Relaxed structures: Cr(110) on ZnGa2O4(001) (spinel structure)

The metal film is strained to fit the substrate, and the learned potential PET-MAD placed it. DFT then relaxed the substrate's upper half and the film's two nearest planes, with the rest of the film rigid.

The substrate's slab alone (16 Ga, 32 O and 8 Zn atoms), relaxed in r2SCAN+rVV10:
56
Lattice="5.8736 5.8736 0 -5.8736 5.8736 0 0 0 26.1227" pbc="T T F"
O 2.925 5.505 5.52
Zn 2.903 7.26 5.5
O -0.064 3.116 5.792
O 0.06 5.662 5.837
O 0.049 8.982 5.816
O -0.075 11.529 5.812
O -2.947 3.091 5.965
O 2.936 3.104 6.032
Ga 1.412 4.307 5.982
Ga -1.386 4.456 6.042
O -2.939 5.584 6.001
Ga -1.425 10.181 5.978
Ga 1.374 10.328 6.044
Zn -0.024 1.449 6.78
Zn -0.017 7.323 6.826
O 1.624 4.416 7.949
Ga -2.933 5.865 7.937
Ga -2.932 8.774 7.93
O -4.261 4.379 7.982
O -1.622 4.367 7.987
O 4.241 4.427 7.955
O -4.289 7.319 7.998
O -1.61 7.319 8.068
O 1.628 7.296 8.074
O 4.234 7.297 8.084
Ga 2.927 8.798 8.084
Ga 2.926 5.813 8.22
Zn 0 4.405 9.057
Zn 0 10.279 9.057
Ga 1.42 1.459 9.921
O -2.965 6.034 10.041
Ga -1.466 7.331 10.005
O -2.964 8.638 10.025
O 2.92 8.671 10.041
O 0.007 0.153 10.141
O 0.018 2.776 10.137
O -0.023 6.021 10.136
O 2.92 5.99 10.11
O -0.035 8.653 10.128
Ga 1.469 7.346 10.173
Ga 4.374 7.348 10.172
Zn -2.956 4.389 11.282
Zn 2.922 4.381 11.324
O -1.28 1.467 12.081
Ga -0.093 2.993 12.1
Ga 0.063 5.791 12.078
Ga 5.778 5.808 12.096
O 1.217 7.341 12.099
Ga 0.065 8.882 12.076
O -1.255 7.331 12.224
O 1.257 4.332 12.304
O -1.29 4.46 12.281
O -1.284 10.211 12.305
O 1.259 10.335 12.276
O 1.158 1.457 12.386
Zn -2.974 7.313 12.596

The substrate's slab alone (16 Ga, 32 O and 8 Zn atoms), relaxed in r2SCAN+rVV10:
56
Lattice="5.8736 5.8736 0 -5.8736 5.8736 0 0 0 26.1227" pbc="T T F"
O 2.925 5.505 5.52
Zn 2.903 7.26 5.5
O -0.064 3.116 5.792
O 0.06 5.662 5.837
O 0.049 8.982 5.816
O -0.075 11.529 5.812
O -2.947 3.091 5.965
O 2.936 3.104 6.032
Ga 1.412 4.307 5.982
Ga -1.386 4.456 6.042
O -2.939 5.584 6.001
Ga -1.425 10.181 5.978
Ga 1.374 10.328 6.044
Zn -0.024 1.449 6.78
Zn -0.017 7.323 6.826
O 1.624 4.416 7.949
Ga -2.933 5.865 7.937
Ga -2.932 8.774 7.93
O -4.261 4.379 7.982
O -1.622 4.367 7.987
O 4.241 4.427 7.955
O -4.289 7.319 7.998
O -1.61 7.319 8.068
O 1.628 7.296 8.074
O 4.234 7.297 8.084
Ga 2.927 8.798 8.084
Ga 2.926 5.813 8.22
Zn 0 4.405 9.057
Zn 0 10.279 9.057
Ga 1.408 1.458 9.888
O -2.983 6.033 10.035
Ga -1.482 7.332 10.025
O -2.982 8.639 10.025
O 2.913 8.669 10.041
O -0.027 6.018 10.128
O 2.913 5.989 10.11
O -0.038 8.656 10.123
O 0.011 0.156 10.162
O 0.023 2.772 10.156
Ga 1.459 7.345 10.172
Ga 4.369 7.347 10.179
Zn -2.956 4.388 11.283
Zn 2.917 4.381 11.328
O -1.302 1.468 12.076
Ga -0.098 2.98 12.132
Ga 0.049 5.779 12.065
Ga 5.775 5.818 12.128
O -1.316 7.332 12.142
O 1.178 7.34 12.107
Ga 0.05 8.893 12.067
O 1.25 4.33 12.296
O -1.296 4.454 12.293
O -1.29 10.215 12.316
O 1.257 10.339 12.272
O 1.097 1.456 12.596
Zn -3.021 7.306 12.61

The strained film alone (48 Cr atoms), relaxed in r2SCAN+rVV10:
48
Lattice="5.8736 5.8736 0 -5.8736 5.8736 0 0 0 26.1227" pbc="T T F"
Cr -0.608 1.382 14.69
Cr 1.839 1.871 14.69
Cr -2.566 3.34 14.69
Cr -0.119 3.829 14.69
Cr 2.329 4.319 14.69
Cr 4.776 4.808 14.69
Cr -4.524 5.298 14.69
Cr -2.077 5.787 14.69
Cr 0.371 6.276 14.69
Cr 2.818 6.766 14.69
Cr -1.587 8.234 14.69
Cr 0.86 8.724 14.69
Cr 0.371 0.403 16.795
Cr -1.587 2.361 16.795
Cr 0.86 2.85 16.795
Cr 3.308 3.34 16.795
Cr -3.545 4.319 16.795
Cr -1.098 4.808 16.795
Cr 1.35 5.298 16.795
Cr 3.797 5.787 16.795
Cr -3.056 6.766 16.795
Cr -0.608 7.255 16.795
Cr 1.839 7.745 16.795
Cr -0.119 9.703 16.795
Cr -0.608 1.382 18.898
Cr 1.839 1.871 18.898
Cr -2.566 3.34 18.898
Cr -0.119 3.829 18.898
Cr 2.329 4.319 18.898
Cr 4.776 4.808 18.898
Cr -4.524 5.298 18.898
Cr -2.077 5.787 18.898
Cr 0.371 6.276 18.898
Cr 2.818 6.766 18.898
Cr -1.587 8.234 18.898
Cr 0.86 8.724 18.898
Cr 0.371 0.403 20.981
Cr -1.587 2.361 20.981
Cr 0.86 2.85 20.981
Cr 3.307 3.34 20.981
Cr -3.545 4.319 20.981
Cr -1.098 4.808 20.981
Cr 1.35 5.298 20.981
Cr 3.797 5.787 20.981
Cr -3.056 6.766 20.981
Cr -0.608 7.255 20.981
Cr 1.839 7.745 20.981
Cr -0.119 9.703 20.981
